Relaxed structures from a DFT study of a vacancy of Pb paired with a vacancy of O at the 180° domain wall on (100) in tetragonal PbTiO3

They can include metastable forms and reference structures, such as a clean host or a free molecule. Learned potentials proposed many of the starting structures, and made any amorphous part.

The defect with the wall at one place (O107Pb35Ti36), relaxed in r2SCAN+rVV10:
178
Lattice="8.2658 0 0 0 7.8106 0 0.0004 0.0001 35.1343" pbc="T T T"
O 1.953 1.877 0.012
O 6.088 1.869 0.013
O 1.955 5.783 0.012
O 6.086 5.79 0.012
Ti 1.841 1.991 1.928
Ti 5.973 1.991 1.928
Ti 1.84 5.896 1.927
Ti 5.974 5.896 1.928
O 0.028 1.914 1.958
O 4.161 1.915 1.956
O 2.09 3.874 1.999
O 6.224 3.874 1.993
O 0.028 5.82 1.957
O 4.161 5.819 1.958
O 2.091 7.78 1.999
O 6.222 7.78 2.006
Pb 3.739 0.019 3.857
Pb 7.871 0.021 3.858
O 2.149 1.922 3.933
O 6.282 1.929 3.934
Pb 3.738 3.926 3.857
Pb 7.871 3.925 3.856
O 2.149 5.827 3.933
O 6.281 5.82 3.934
Ti 1.846 1.944 5.843
Ti 5.979 1.943 5.846
Ti 1.846 5.849 5.844
Ti 5.979 5.849 5.845
O 0.074 1.931 5.889
O 4.207 1.931 5.888
O 2.167 3.887 5.902
O 6.298 3.887 5.914
O 0.073 5.839 5.889
O 4.207 5.839 5.888
O 2.167 7.792 5.901
O 6.303 7.792 5.894
O 2.18 1.933 7.844
O 6.314 1.918 7.849
Pb 3.764 3.895 7.773
Pb 7.896 3.894 7.775
O 2.18 5.842 7.844
O 6.313 5.857 7.849
Pb 3.764 7.8 7.772
Pb 7.897 7.8 7.77
O 0.103 1.941 9.81
Ti 1.876 1.942 9.758
O 4.237 1.938 9.807
Ti 6.008 1.943 9.767
O 2.199 3.89 9.806
O 6.331 3.891 9.787
O 0.103 5.84 9.81
Ti 1.876 5.843 9.759
O 4.237 5.842 9.806
Ti 6.008 5.841 9.765
O 2.198 7.796 9.816
O 6.322 7.796 9.849
Pb 3.807 3.894 11.687
Pb 7.92 3.893 11.677
Pb 3.804 7.8 11.675
Pb 7.918 7.8 11.675
O 2.218 1.948 11.753
O 6.334 1.991 11.769
O 2.217 5.833 11.753
O 6.331 5.793 11.769
O 6.387 7.798 13.62
Ti 1.943 1.933 13.67
O 4.243 1.929 13.715
Ti 6.011 1.931 13.705
O 0.146 1.985 13.734
O 2.228 3.892 13.736
O 0.146 5.8 13.736
Ti 1.944 5.859 13.67
O 4.242 5.854 13.711
Ti 6.008 5.861 13.698
O 2.161 7.797 13.701
O 6.333 3.896 13.834
Pb 8.099 3.906 15.434
Pb 8.081 7.809 15.442
Pb 3.85 0.006 15.721
O 6.366 1.735 15.675
O 2.196 1.955 15.672
Pb 3.724 3.894 15.679
O 2.191 5.821 15.672
O 6.36 6.058 15.69
O 6.187 3.896 17.491
O 4.424 1.66 17.574
Ti 1.756 1.916 17.615
O 8.262 1.884 17.551
Ti 6.168 2.082 17.601
O 2.167 3.887 17.599
Ti 6.135 5.712 17.591
O 0.008 5.895 17.57
Ti 1.775 5.907 17.606
O 4.392 6.085 17.593
O 2.154 7.802 17.562
Pb 3.825 0.061 19.462
O 2.209 1.928 19.5
O 6.317 1.856 19.473
O 2.18 5.827 19.51
O 6.34 5.88 19.488
Pb 3.752 3.943 19.562
Pb 8.094 4.053 19.722
Ti 6.115 1.979 21.335
O 2.143 3.878 21.381
O 6.344 3.873 21.389
Ti 6.094 5.976 21.384
O 0.079 1.97 21.527
Ti 1.877 1.979 21.454
O 4.274 1.952 21.466
O 0.089 5.782 21.502
O 4.253 5.797 21.468
Ti 1.913 5.96 21.473
O 2.163 7.8 21.498
O 6.232 7.795 21.61
Pb 4.224 0.22 23.317
Pb 8.218 0.192 23.345
Pb 4.235 4.079 23.311
O 2.072 1.912 23.403
O 6.193 1.941 23.432
Pb 8.255 4.084 23.418
O 6.201 5.71 23.415
O 2.063 5.757 23.401
O 8.158 1.912 25.345
Ti 2.222 1.997 25.313
Ti 6.344 2.002 25.319
O 4.031 5.816 25.34
O 8.15 5.834 25.344
Ti 2.232 5.902 25.317
Ti 6.338 5.901 25.325
O 4.027 1.932 25.355
O 1.939 3.882 25.411
O 6.093 3.885 25.44
O 1.956 7.785 25.384
O 6.077 7.786 25.352
Pb 0.324 0.028 27.244
Pb 4.446 0.033 27.264
O 1.904 1.921 27.329
O 6.032 1.903 27.337
Pb 0.325 3.932 27.26
Pb 4.447 3.931 27.263
O 1.908 5.84 27.326
O 6.028 5.859 27.331
Ti 2.2 1.955 29.242
Ti 6.336 1.955 29.243
Ti 2.201 5.864 29.242
Ti 6.335 5.865 29.243
O 3.973 1.934 29.289
O 8.109 1.936 29.291
O 1.88 3.893 29.293
O 6.011 3.893 29.285
O 3.974 5.844 29.291
O 8.108 5.843 29.287
O 1.88 7.798 29.3
O 6.011 7.798 29.315
Pb 0.283 0.028 31.167
Pb 4.416 0.029 31.171
O 1.865 1.932 31.241
O 5.996 1.94 31.243
Pb 0.285 3.933 31.167
Pb 4.418 3.933 31.167
O 1.864 5.834 31.241
O 5.999 5.826 31.242
O 3.954 1.928 33.236
O 8.087 1.928 33.235
Ti 2.147 2.002 33.166
Ti 6.28 2.003 33.166
O 1.871 3.885 33.203
O 6.005 3.885 33.211
O 3.954 5.832 33.234
O 8.087 5.833 33.235
Ti 2.147 5.907 33.166
Ti 6.28 5.907 33.166
O 1.872 7.79 33.201
O 6.005 7.79 33.195
Pb 0.003 0.164 35.068
Pb 4.137 0.163 35.069
Pb 0.004 4.068 35.067
Pb 4.136 4.07 35.068
